Relaxed structures from a DFT study of a vacancy of N in BN (F-43m)

They can include metastable forms, forms that only their symmetry keeps from distorting, and reference structures, such as a clean host or a free molecule. Many lattices were held, and may come from another functional. Learned potentials proposed many of the starting structures, and made any amorphous part.

A supercell with the defect (108 B and 107 N atoms, charge +3), relaxed in r2SCAN:
215
Lattice="0 10.8294 0 -10.8294 0 0 0 0 10.8294" pbc="T T T"
B -7.219 -0.001 0
B -9.026 1.805 0
B -1.766 1.766 0.028
B -10.819 3.607 0.002
B -9.035 5.417 0.002
B -10.828 7.22 0
B -7.258 7.259 0.028
B -9.03 9.03 0.004
B -5.417 9.035 0.002
B -1.805 9.026 0
B -10.823 10.824 0.004
B -3.607 10.819 0.002
B -3.405 3.405 0.205
B -5.619 5.62 0.204
N -9.923 0.903 0.902
N -6.31 0.911 0.895
N -2.701 0.895 0.908
N -8.113 2.715 0.895
N -4.507 2.724 0.886
N -0.895 2.701 0.909
N -9.927 4.512 0.902
N -6.301 4.517 0.886
N -2.723 4.507 0.886
N -8.129 6.323 0.908
N -4.518 6.301 0.886
N -0.911 6.31 0.895
N -9.931 8.122 0.902
N -6.323 8.129 0.909
N -2.715 8.114 0.895
N -8.122 9.931 0.902
N -4.512 9.927 0.902
N -0.903 9.923 0.902
B -9.024 0.001 1.807
B -5.415 -0.001 1.805
B -10.816 1.795 1.815
B -7.217 1.807 1.802
B -3.581 1.766 1.844
B -9.026 3.61 1.805
B -5.405 3.619 1.822
B -1.766 3.581 1.844
B -10.828 5.415 1.805
B -7.258 5.444 1.844
B -3.619 5.406 1.822
B -9.038 7.23 1.815
B -1.807 7.218 1.802
B -5.443 7.259 1.844
B -7.229 9.038 1.815
B -3.609 9.026 1.805
B 0 9.024 1.807
B -1.794 10.816 1.815
N -8.118 0.906 2.703
N -4.51 0.903 2.707
N -0.899 0.899 2.71
N -9.923 2.708 2.707
N -6.31 2.715 2.699
N -2.701 2.701 2.715
N -8.122 4.514 2.707
N -4.512 4.512 2.709
N -0.902 4.51 2.707
N -9.931 6.317 2.707
N -6.323 6.323 2.715
N -2.715 6.31 2.699
N -8.125 8.125 2.71
N -4.514 8.122 2.707
N -0.906 8.118 2.703
N -9.927 9.927 2.707
N -6.317 9.931 2.707
N -2.707 9.923 2.707
B -7.222 0.001 3.609
B -9.024 1.802 3.609
B -5.415 1.805 3.611
B -1.794 1.795 3.623
B -10.823 3.606 3.615
B -7.219 3.61 3.611
B -3.607 3.607 3.62
B -9.03 5.42 3.615
B -5.417 5.417 3.62
B -1.805 5.415 3.611
B -7.229 7.23 3.623
B -3.609 7.22 3.611
B 0 7.223 3.609
B -9.027 9.028 3.612
B -5.419 9.03 3.615
B -1.802 9.024 3.609
B -10.826 10.827 3.612
B -3.605 10.824 3.615
N -9.927 0.903 4.512
N -6.317 0.903 4.508
N -2.707 0.903 4.516
N -8.122 2.708 4.508
N -4.512 2.708 4.512
N -0.903 2.708 4.516
N -9.927 4.512 4.512
N -6.317 4.512 4.512
N -2.708 4.512 4.512
N -8.122 6.317 4.516
N -4.512 6.317 4.512
N -0.902 6.317 4.508
N -9.927 8.122 4.512
N -6.317 8.122 4.516
N -2.707 8.122 4.508
N -8.122 9.927 4.512
N -4.512 9.927 4.512
N -0.903 9.927 4.512
B -1.802 0.001 5.415
B -7.229 1.795 5.401
B -3.609 1.805 5.413
B 0 1.802 5.415
B -9.03 3.606 5.409
B -5.417 3.607 5.404
B -1.805 3.61 5.413
B -10.823 5.42 5.408
B -7.219 5.415 5.413
B -3.607 5.418 5.404
B -9.023 7.223 5.415
B -5.415 7.22 5.413
B -1.794 7.23 5.401
B -10.826 9.028 5.411
B -7.222 9.024 5.415
B -3.605 9.031 5.409
B -9.027 10.827 5.411
B -5.419 10.824 5.409
N -8.125 0.899 6.314
N -4.514 0.902 6.317
N -0.906 0.906 6.321
N -9.931 2.708 6.317
N -6.323 2.701 6.31
N -2.715 2.715 6.325
N -8.122 4.51 6.317
N -4.512 4.512 6.316
N -0.902 4.514 6.317
N -9.923 6.317 6.317
N -6.31 6.31 6.326
N -2.701 6.324 6.31
N -8.118 8.118 6.321
N -4.51 8.122 6.317
N -0.899 8.125 6.314
N -9.927 9.927 6.317
N -6.317 9.923 6.317
N -2.707 9.931 6.317
B -3.609 -0.001 7.219
B 0 0.001 7.216
B -9.038 1.795 7.209
B -5.443 1.766 7.18
B -1.807 1.807 7.221
B -10.828 3.61 7.219
B -7.258 3.581 7.18
B -3.619 3.619 7.202
B -9.025 5.415 7.219
B -5.405 5.405 7.202
B -1.765 5.444 7.18
B -10.815 7.23 7.209
B -7.217 7.218 7.221
B -3.58 7.259 7.18
B -9.023 9.024 7.216
B -5.415 9.026 7.219
B -1.794 9.038 7.209
B -7.229 10.816 7.209
N -9.931 0.903 8.122
N -6.323 0.895 8.116
N -2.715 0.911 8.129
N -8.129 2.701 8.116
N -4.518 2.723 8.138
N -0.911 2.715 8.129
N -9.927 4.512 8.122
N -6.301 4.507 8.138
N -2.724 4.518 8.138
N -8.113 6.31 8.129
N -4.507 6.301 8.138
N -0.895 6.324 8.116
N -9.923 8.122 8.122
N -6.31 8.113 8.129
N -2.701 8.129 8.116
N -8.122 9.923 8.122
N -4.512 9.927 8.122
N -0.902 9.931 8.122
B -5.619 3.405 8.819
B -3.405 5.619 8.82
B -1.805 -0.001 9.024
B -10.828 1.805 9.024
B -7.258 1.766 8.995
B -3.619 1.787 9.034
B -9.035 3.607 9.022
B -1.787 3.619 9.034
B -10.819 5.417 9.022
B -7.237 5.405 9.033
B -9.025 7.22 9.024
B -5.405 7.237 9.034
B -1.765 7.259 8.995
B -10.823 9.031 9.019
B -7.219 9.026 9.024
B -3.607 9.035 9.022
B -9.03 10.824 9.019
B -5.417 10.819 9.022
N -8.122 0.903 9.925
N -4.512 0.901 9.927
N -0.902 0.902 9.929
N -9.927 2.708 9.927
N -6.301 2.724 9.922
N -2.723 2.723 9.932
N -8.123 4.512 9.927
N -0.901 4.512 9.927
N -9.927 6.317 9.927
N -6.301 6.301 9.932
N -2.724 6.301 9.921
N -8.122 8.122 9.929
N -4.512 8.123 9.927
N -0.902 8.122 9.925
N -9.927 9.927 9.927
N -6.317 9.927 9.927
N -2.708 9.927 9.927
B -5.405 1.787 10.82
B -7.237 3.619 10.82
B -1.787 5.405 10.82
B -3.619 7.237 10.82
